Relaxed structures from a DFT study of gaseous SiClI3; name: chlorotriiodosilane

They can include metastable forms and fragments. An ion may have rearranged or come apart. Learned potentials proposed many of the starting structures.

The neutral form of SiClI3 (1 Cl, 3 I and 1 Si atoms, singlet), relaxed in ωB97X-D3(BJ):
5
pbc="F F F"
Si 0.045 -0.034 -0.024
Cl 1.522 -1.152 -0.857
I 0.797 2.232 0.172
I -0.475 -0.916 2.141
I -1.889 -0.131 -1.432

The cation of SiClI3 (1 Cl, 3 I and 1 Si atoms, charge +1, doublet), relaxed in ωB97X-D3(BJ):
5
pbc="F F F"
Si 0.261 0.071 -0.099
Cl 1.636 -1.13 -0.884
I 0.818 2.336 0.043
I -0.743 -0.881 1.915
I -1.972 -0.397 -0.976

The anion of SiClI3 (1 Cl, 3 I and 1 Si atoms, charge -1, doublet), relaxed in ωB97X-D3(BJ):
5
pbc="F F F"
Si 0.032 0.12 0.231
Cl 1.539 -1.022 -0.685
I 0.976 2.537 -0.261
I -0.699 -1.576 2.118
I -1.848 -0.059 -1.403
